Relaxed crystal structures

Ga2C4N4(N2)(CN2)2 (Cmcm), relaxed in r2SCAN+rVV10:
{"group": "Cmcm", "cell": {"a": 15.727, "b": 5.884, "c": 9.397}, "sites": [["Ga", "8e", 0.2117, 0, 0], ["C", "8g", 0.2209, 0.3079, 0.25], ["C", "16h", 0.0449, 0.0037, 0.6272], ["N", "8e", 0.0887, 0, 0], ["N", "8g", 0.0348, 0.4968, 0.25], ["N", "8g", 0.0886, 0.991, 0.25], ["N", "16h", 0.2208, 0.3037, 0.1204]]}

Ga2C4N4(N2)(CN2)2 (Pmmn), relaxed in r2SCAN+rVV10:
{"group": "Pmmn", "origin": 2, "cell": {"a": 12.281, "b": 3.322, "c": 8.694}, "sites": [["Ga", "4f", 0.3921, 0.25, 0.4002], ["N", "2a", 0.25, 0.25, 0.8583], ["C", "2a", 0.25, 0.25, 0.7], ["C", "4f", 0.3501, 0.25, 0.9419], ["N", "4f", 0.348, 0.25, 0.0914], ["N", "4f", 0.4436, 0.25, 0.8647], ["N", "4f", 0.3459, 0.25, 0.6267], ["C", "2a", 0.25, 0.25, 0.164], ["C", "4f", 0.4424, 0.25, 0.7137], ["N", "2a", 0.25, 0.25, 0.3152], ["N", "4f", 0.5341, 0.25, 0.6283]]}

Ga2C4N4(N2)(CN2)2 (Pm), relaxed in r2SCAN+rVV10:
{"group": "Pm", "cell": {"a": 4.88, "b": 3.298, "c": 61.841, "beta": 91.7}, "sites": [["Ga", "1a", 0.03, 0, 0.0035], ["N", "1a", 0.4016, 0, 0.001], ["Ga", "1b", 0.5085, 0.5, 0.0137], ["N", "1b", 0.9014, 0.5, 0.0153], ["Ga", "1b", 0.0275, 0.5, 0.0456], ["N", "1b", 0.4185, 0.5, 0.0454], ["Ga", "1a", 0.5292, 0, 0.059], ["N", "1a", 0.9232, 0, 0.0602], ["Ga", "1a", 0.0447, 0, 0.0902], ["N", "1a", 0.4365, 0, 0.0897], ["Ga", "1b", 0.5495, 0.5, 0.1033], ["N", "1b", 0.9431, 0.5, 0.1056], ["Ga", "1b", 0.0641, 0.5, 0.1358], ["N", "1b", 0.4539, 0.5, 0.1334], ["Ga", "1a", 0.5638, 0, 0.1469], ["N", "1a", 0.9645, 0, 0.1518], ["C", "1a", 0.9949, 0, 0.1755], ["N", "1a", 0.4985, 0, 0.1765], ["C", "1a", 0.2517, 0, 0.1869], ["C", "1a", 0.7505, 0, 0.1875], ["C", "1a", 0.2586, 0, 0.2099], ["C", "1a", 0.7602, 0, 0.2102], ["C", "1a", 0.513, 0, 0.2215], ["C", "1a", 1.0144, 0, 0.2215], ["C", "1a", 0.5219, 0, 0.2443], ["C", "1a", 1.0227, 0, 0.2444], ["C", "1a", 0.2761, 0, 0.2559], ["C", "1a", 0.7771, 0, 0.2559], ["C", "1a", 0.2846, 0, 0.2788], ["C", "1a", 0.7858, 0, 0.2787], ["C", "1a", 0.5396, 0, 0.2902], ["C", "1a", 1.0395, 0, 0.2903], ["C", "1a", 0.5481, 0, 0.313], ["C", "1a", 1.0482, 0, 0.3133], ["C", "1a", 0.3037, 0, 0.3246], ["C", "1a", 0.8012, 0, 0.3246], ["C", "1a", 0.312, 0, 0.3474], ["C", "1a", 0.8099, 0, 0.3474], ["N", "1a", 0.5652, 0, 0.3587], ["C", "1a", 1.0653, 0, 0.3588], ["C", "1a", 0.574, 0, 0.3821], ["C", "1a", 1.074, 0, 0.3819], ["N", "1a", 0.3293, 0, 0.3923], ["N", "1a", 0.8264, 0, 0.3923], ["N", "1b", 0.2129, 0.5, 0.4378], ["N", "1b", -0.0105, 0.5, 0.4388], ["N", "1a", 0.5119, 0, 0.4773], ["N", "1a", 0.7352, 0, 0.4793], ["N", "1b", 0.2404, 0.5, 0.5171], ["N", "1b", 0.0208, 0.5, 0.5201], ["N", "1a", 0.5427, 0, 0.5571], ["N", "1a", 0.7628, 0, 0.5609], ["N", "1b", 0.2706, 0.5, 0.5973], ["N", "1b", 0.0559, 0.5, 0.6019], ["N", "1a", 0.5774, 0, 0.6376], ["N", "1a", 0.7931, 0, 0.6429], ["N", "1b", 0.3015, 0.5, 0.6782], ["N", "1b", 0.0927, 0.5, 0.6841], ["N", "1a", 0.6147, 0, 0.7188], ["N", "1a", 0.824, 0, 0.7256], ["N", "1b", 0.3282, 0.5, 0.7594], ["N", "1b", 0.1309, 0.5, 0.7673], ["N", "1a", 0.6577, 0, 0.7999], ["N", "1a", 0.8479, 0, 0.8097], ["N", "1b", 0.3422, 0.5, 0.84], ["N", "1b", 0.1903, 0.5, 0.8526], ["N", "1a", 0.7151, 0, 0.879], ["N", "1a", 0.8212, 0, 0.8948], ["N", "1b", 0.3224, 0.5, 0.9168], ["N", "1b", 0.2824, 0.5, 0.9341], ["N", "1a", 0.7937, 0, 0.9523], ["N", "1a", 0.8512, 0, 0.9697]]}

Ga2C4N4(N2)(CN2)2 (P1), relaxed in r2SCAN+rVV10:
{"group": "P1", "cell": {"a": 4.963, "b": 6.462, "c": 36.219, "alpha": 89.86, "beta": 89.17, "gamma": 81.13}, "sites": [["Ga", "1a", 0.03, 0, 0.006], ["Ga", "1a", 0.0298, 0.4999, 0.0059], ["N", "1a", 0.39, 1.0069, -0.0042], ["N", "1a", 0.3904, 0.507, -0.0041], ["Ga", "1a", 0.5029, 0.2463, 0.0183], ["Ga", "1a", 0.5027, 0.7463, 0.0183], ["N", "1a", 0.8821, 0.2637, 0.0247], ["N", "1a", 0.882, 0.764, 0.0246], ["Ga", "1a", -0.0036, 0.246, 0.0794], ["Ga", "1a", -0.0037, 0.7465, 0.0794], ["N", "1a", 0.3769, 0.2636, 0.073], ["N", "1a", 0.3769, 0.764, 0.073], ["Ga", "1a", 0.521, -0.0002, 0.0918], ["Ga", "1a", 0.5207, 0.4998, 0.0916], ["N", "1a", 0.8793, 1.0067, 0.1019], ["N", "1a", 0.8786, 0.5069, 0.1017], ["N", "1a", 0.3289, 0.0264, 0.1581], ["N", "1a", 0.2715, 0.0488, 0.1873], ["N", "1a", 0.2968, 0.5308, 0.1584], ["N", "1a", 0.1973, 0.557, 0.1855], ["N", "1a", 0.7102, 0.3151, 0.2382], ["N", "1a", 0.8686, 0.3401, 0.2576], ["N", "1a", 1.067, 0.8221, 0.2666], ["N", "1a", 0.2867, 0.7668, 0.266], ["N", "1a", 0.4381, 0.1387, 0.3267], ["N", "1a", 0.2292, 0.1605, 0.3377], ["N", "1a", 0.6617, 0.5996, 0.3378], ["N", "1a", -0.1421, 0.6507, 0.3428], ["N", "1a", 0.7244, 0.0175, 0.4121], ["N", "1a", 1.189, 0.4578, 0.4148], ["N", "1a", 0.3825, 0.519, 0.4153], ["N", "1a", 0.9461, 0.9794, 0.4143], ["C", "1a", 0.0908, 0.0219, 0.5031], ["C", "1a", 0.5908, 0.0219, 0.5032], ["C", "1a", 0.2575, 0.3552, 0.5034], ["C", "1a", 0.7575, 0.3552, 0.5032], ["C", "1a", 0.4242, 0.6885, 0.5031], ["C", "1a", 0.9242, 0.6885, 0.503], ["C", "1a", 0.3143, 0.1329, 0.5032], ["C", "1a", 0.8144, 0.1329, 0.5033], ["C", "1a", 0.481, 0.4662, 0.5033], ["C", "1a", 0.9811, 0.4662, 0.5032], ["C", "1a", 0.6477, 0.7995, 0.503], ["C", "1a", 0.1477, 0.7995, 0.503], ["C", "1a", 0.07, 0.018, 0.5964], ["C", "1a", 0.57, 0.018, 0.5963], ["C", "1a", 0.2367, 0.3513, 0.5964], ["C", "1a", 0.7367, 0.3514, 0.5964], ["C", "1a", 0.4034, 0.6847, 0.5963], ["C", "1a", -0.0966, 0.6847, 0.5961], ["C", "1a", 0.5132, 0.2403, 0.5964], ["C", "1a", 1.0131, 0.2403, 0.5965], ["C", "1a", 0.6799, 0.5737, 0.5962], ["C", "1a", 0.1798, 0.5737, 0.5963], ["C", "1a", 0.8465, 0.907, 0.5963], ["C", "1a", 0.3465, 0.907, 0.5963], ["N", "1a", 0.4249, 0.1208, 0.6844], ["N", "1a", 0.2296, 0.0627, 0.6865], ["N", "1a", 0.7632, 0.6169, 0.684], ["N", "1a", -0.0151, 0.5843, 0.6867], ["N", "1a", 0.7615, -0.0615, 0.76], ["N", "1a", 0.9694, -0.0985, 0.7703], ["N", "1a", 0.5216, 0.47, 0.7606], ["N", "1a", 1.3254, 0.4128, 0.7612], ["N", "1a", -0.1019, 0.2858, 0.8317], ["N", "1a", 0.0986, 0.2962, 0.843], ["N", "1a", 0.4469, 0.7705, 0.8399], ["N", "1a", 0.2698, 0.7774, 0.8585], ["N", "1a", 0.7256, 0.0558, 0.91], ["N", "1a", 0.8185, 0.0333, 0.9372], ["N", "1a", 0.792, 0.5507, 0.9124], ["N", "1a", 0.8483, 0.5261, 0.9413]]}

Ga2C4N4(N2)(CN2)2 (P1), relaxed in r2SCAN+rVV10:
{"group": "P1", "cell": {"a": 4.881, "b": 3.306, "c": 61.074, "alpha": 89.13, "beta": 89.59, "gamma": 90}, "sites": [["Ga", "1a", 0.03, 0, 0.0035], ["N", "1a", 0.4031, 0.0006, 0.0011], ["Ga", "1a", 0.5041, 0.4971, 0.0138], ["N", "1a", 0.8964, 0.4967, 0.0155], ["Ga", "1a", 0.0084, 0.4882, 0.0461], ["N", "1a", 0.3996, 0.488, 0.046], ["Ga", "1a", 0.5039, -0.0159, 0.0597], ["N", "1a", 0.8974, -0.0159, 0.0609], ["Ga", "1a", 0.005, -0.0241, 0.0912], ["N", "1a", 0.3971, -0.025, 0.0907], ["Ga", "1a", 0.5037, 0.4711, 0.1044], ["N", "1a", 0.8963, 0.472, 0.1068], ["Ga", "1a", 0.0034, 0.4583, 0.1373], ["N", "1a", 0.3944, 0.4578, 0.135], ["Ga", "1a", 0.4979, -0.0488, 0.1485], ["N", "1a", 0.8964, -0.0457, 0.1534], ["C", "1a", 0.9159, -0.0041, 0.1773], ["N", "1a", 0.4191, -0.0183, 0.1785], ["C", "1a", 0.1675, 0.0273, 0.1887], ["C", "1a", 0.6659, 0.027, 0.1893], ["C", "1a", 0.1637, 0.1159, 0.2114], ["C", "1a", 0.6651, 0.1157, 0.2117], ["C", "1a", 0.4127, 0.1652, 0.2229], ["C", "1a", -0.0859, 0.167, 0.2227], ["C", "1a", 0.4111, 0.2738, 0.2451], ["C", "1a", -0.0882, 0.2746, 0.2451], ["C", "1a", 0.1599, 0.3311, 0.2563], ["C", "1a", 0.661, 0.3306, 0.2563], ["C", "1a", 0.1579, 0.4475, 0.2785], ["C", "1a", 0.6591, 0.4472, 0.2784], ["C", "1a", 0.4076, 0.5072, 0.2896], ["C", "1a", -0.0925, 0.5074, 0.2896], ["C", "1a", 0.4056, 0.6298, 0.3115], ["C", "1a", -0.0945, 0.6306, 0.3118], ["C", "1a", 0.1558, 0.6939, 0.3227], ["C", "1a", 0.6534, 0.6939, 0.3227], ["C", "1a", 0.1535, -0.1731, 0.3445], ["C", "1a", 0.6518, -0.1731, 0.3445], ["N", "1a", 0.4017, -0.1018, 0.3551], ["C", "1a", -0.0983, -0.1039, 0.3553], ["C", "1a", 0.3998, 0.0607, 0.3769], ["C", "1a", -0.1002, 0.0579, 0.3769], ["N", "1a", 0.1506, 0.1394, 0.3863], ["N", "1a", 0.6473, 0.1394, 0.3863], ["N", "1a", 0.4992, 0.6624, 0.4321], ["N", "1a", 1.2752, 0.662, 0.4327], ["N", "1a", 0.7735, 0.1509, 0.472], ["N", "1a", 0.9966, 0.1501, 0.4734], ["N", "1a", 0.48, 0.6392, 0.512], ["N", "1a", 0.2583, 0.6379, 0.5147], ["N", "1a", 0.7589, 0.1271, 0.5524], ["N", "1a", 0.9783, 0.1253, 0.5559], ["N", "1a", 0.4653, 0.6151, 0.5929], ["N", "1a", 0.2479, 0.6131, 0.5974], ["N", "1a", 0.75, 0.1028, 0.6337], ["N", "1a", 0.9642, 0.1005, 0.6388], ["N", "1a", 0.453, 0.5904, 0.6746], ["N", "1a", 0.2411, 0.5882, 0.6806], ["N", "1a", 0.7454, 0.0782, 0.7157], ["N", "1a", 0.9521, 0.0759, 0.7225], ["N", "1a", 0.4393, 0.5661, 0.7568], ["N", "1a", 0.238, 0.5635, 0.7647], ["N", "1a", 0.7481, 0.0542, 0.7978], ["N", "1a", 0.9349, 0.0513, 0.8075], ["N", "1a", 0.4154, 0.5427, 0.8383], ["N", "1a", 0.2557, 0.5394, 0.8509], ["N", "1a", 0.7682, 0.0321, 0.8778], ["N", "1a", 0.8709, 0.0288, 0.8936], ["N", "1a", 0.3614, 0.5228, 0.916], ["N", "1a", 0.3141, 0.5189, 0.9335], ["N", "1a", 0.8172, 0.0142, 0.9518], ["N", "1a", 0.8674, 0.0093, 0.9694]]}

Ga2C4N4(N2)(CN2)2 (Pnma), relaxed in r2SCAN+rVV10:
{"group": "Pnma", "cell": {"a": 12.982, "b": 7.872, "c": 5.243}, "sites": [["Ga", "4c", -0.0949, 0.25, 0.2561], ["C", "4a", 0, 0, 0], ["N", "8d", 0.084, -0.0503, -0.073], ["N", "4c", 0.2046, 0.25, 0.6054], ["C", "4c", 0.1091, 0.25, 0.5509], ["C", "4c", 0.2474, 0.25, -0.1773], ["N", "4c", 0.0242, 0.25, 0.4792], ["N", "4c", 0.2949, 0.25, 0.0111]]}

Ga2C4N4(N2)(CN2)2 (Pm), relaxed in r2SCAN+rVV10:
{"group": "Pm", "cell": {"a": 4.849, "b": 3.265, "c": 63.846, "beta": 90.21}, "sites": [["Ga", "1a", 0, 0, 0.0038], ["N", "1a", 0.4047, 0, 0.9986], ["Ga", "1b", 0.5135, 0.5, 0.0142], ["N", "1b", 0.9044, 0.5, 0.0183], ["Ga", "1b", 0.0144, 0.5, 0.0468], ["N", "1b", 0.4078, 0.5, 0.0439], ["Ga", "1a", 0.5152, 0, 0.0587], ["N", "1a", 0.9087, 0, 0.0611], ["Ga", "1a", 0.0168, 0, 0.0902], ["N", "1a", 0.41, 0, 0.0879], ["Ga", "1b", 0.5171, 0.5, 0.1021], ["N", "1b", 0.9108, 0.5, 0.105], ["Ga", "1b", 0.0194, 0.5, 0.1347], ["N", "1b", 0.41, 0.5, 0.1306], ["Ga", "1a", 0.5069, 0, 0.1451], ["N", "1a", 0.9122, 0, 0.1504], ["C", "1a", 0.9274, 0, 0.1732], ["C", "1a", 0.429, 0, 0.1741], ["C", "1a", 0.1785, 0, 0.1844], ["C", "1a", 0.679, 0, 0.1848], ["C", "1a", 0.1785, 0, 0.207], ["C", "1a", 0.6816, 0, 0.2072], ["C", "1a", 0.4301, 0, 0.218], ["C", "1a", 0.9311, 0, 0.2183], ["C", "1a", 0.4314, 0, 0.2404], ["C", "1a", 0.9319, 0, 0.2405], ["C", "1a", 0.1825, 0, 0.2516], ["C", "1a", 0.6819, 0, 0.2516], ["C", "1a", 0.1835, 0, 0.2743], ["C", "1a", 0.6831, 0, 0.2743], ["N", "1a", 0.4338, 0, 0.2848], ["N", "1a", 0.9338, 0, 0.2848], ["C", "1a", 0.4177, 0, 0.9757], ["C", "1a", 0.9192, 0, 0.9749], ["C", "1a", 0.1682, 0, 0.9641], ["C", "1a", 0.6677, 0, 0.9645], ["C", "1a", 0.1686, 0, 0.9417], ["C", "1a", 0.6655, 0, 0.9419], ["C", "1a", 0.417, 0, 0.9306], ["C", "1a", 0.916, 0, 0.9309], ["C", "1a", 0.4157, 0, 0.908], ["C", "1a", 0.9152, 0, 0.9081], ["N", "1a", 0.1646, 0, 0.8975], ["N", "1a", 0.6652, 0, 0.8975], ["N", "1b", 0.2921, 0.5, 0.3291], ["N", "1b", 0.067, 0.5, 0.3302], ["N", "1a", 0.5745, 0, 0.3676], ["N", "1a", 0.7985, 0, 0.3696], ["N", "1b", 0.2936, 0.5, 0.4065], ["N", "1b", 0.0716, 0.5, 0.4094], ["N", "1a", 0.579, 0, 0.4456], ["N", "1a", 0.7995, 0, 0.4492], ["N", "1b", 0.2978, 0.5, 0.485], ["N", "1b", 0.0793, 0.5, 0.4891], ["N", "1a", 0.5849, 0, 0.5245], ["N", "1a", 0.8024, 0, 0.5291], ["N", "1b", 0.303, 0.5, 0.5642], ["N", "1b", 0.0867, 0.5, 0.569], ["N", "1a", 0.5894, 0, 0.604], ["N", "1a", 0.8057, 0, 0.6089], ["N", "1b", 0.3069, 0.5, 0.6439], ["N", "1b", 0.0912, 0.5, 0.6488], ["N", "1a", 0.5931, 0, 0.6838], ["N", "1a", 0.8095, 0, 0.6886], ["N", "1b", 0.3145, 0.5, 0.7237], ["N", "1b", 0.0973, 0.5, 0.7283], ["N", "1a", 0.597, 0, 0.7636], ["N", "1a", 0.8158, 0, 0.7678], ["N", "1b", 0.3223, 0.5, 0.8036], ["N", "1b", 0.1021, 0.5, 0.8072], ["N", "1a", 0.6025, 0, 0.8433], ["N", "1a", 0.8242, 0, 0.8465]]}

Ga2C4N4(N2)(CN2)2 (P2/m), relaxed in r2SCAN+rVV10:
{"group": "P2/m", "cell": {"a": 4.905, "b": 3.268, "c": 61.06, "beta": 89.88}, "sites": [["C", "2m", 0.1238, 0, 0.006], ["C", "2m", 0.6263, 0, 0.0057], ["C", "2m", 0.1239, 0, 0.0287], ["C", "2m", 0.6249, 0, 0.0287], ["C", "2m", 0.3743, 0, 0.0404], ["N", "2m", 0.8744, 0, 0.0403], ["C", "2m", 0.3731, 0, 0.0634], ["C", "2m", 0.8742, 0, 0.0633], ["C", "2m", 0.1218, 0, 0.0748], ["C", "2m", 0.6249, 0, 0.0745], ["C", "2m", 0.1233, 0, 0.0982], ["C", "2m", 0.623, 0, 0.0976], ["N", "2m", 0.3745, 0, 0.1086], ["C", "2m", 0.8708, 0, 0.1098], ["N", "2m", 0.8471, 0, 0.1337], ["Ga", "2m", 0.4498, 0, 0.139], ["Ga", "2n", 0.958, 0.5, 0.1496], ["N", "2n", 0.3446, 0.5, 0.1524], ["Ga", "2n", 0.4489, 0.5, 0.1842], ["N", "2n", 0.8384, 0.5, 0.1802], ["Ga", "2m", 0.9729, 0, 0.1932], ["N", "2m", 0.3426, 0, 0.1969], ["N", "2m", 0.812, 0, 0.226], ["N", "2m", 0.7701, 0, 0.2439], ["N", "2n", 0.263, 0.5, 0.2604], ["N", "2n", 0.3084, 0.5, 0.2779], ["N", "2m", 0.821, 0, 0.3016], ["N", "2m", 0.686, 0, 0.3159], ["N", "2n", 0.1662, 0.5, 0.3454], ["N", "2n", 0.3478, 0.5, 0.3558], ["N", "2m", 0.8658, 0, 0.389], ["N", "2m", 0.6618, 0, 0.3962], ["N", "2n", 0.1418, 0.5, 0.432], ["N", "2n", 0.3574, 0.5, 0.4365], ["N", "2m", 0.8762, 0, 0.4748], ["N", "2m", 0.6543, 0, 0.4765]]}

Ga2C4N4(N2)(CN2)2 (P21/c), relaxed in r2SCAN+rVV10:
{"group": "P2_1/c", "cell": {"a": 3.295, "b": 13.067, "c": 8.336, "beta": 102.48}, "sites": [["Ga", "4e", 0.2394, 0.1034, 0.3736], ["C", "4e", 0.2294, 0.1674, 0.9268], ["C", "4e", 0.2651, 0.2346, 0.668], ["C", "4e", 0.2756, 0.0586, 0.7178], ["N", "4e", 0.2085, 0.072, 0.8674], ["N", "4e", 0.2176, 0.178, 0.0853], ["N", "4e", 0.2556, 0.2502, 0.3291], ["N", "4e", 0.2761, 0.5361, 0.153], ["N", "4e", 0.3174, 0.1393, 0.614]]}
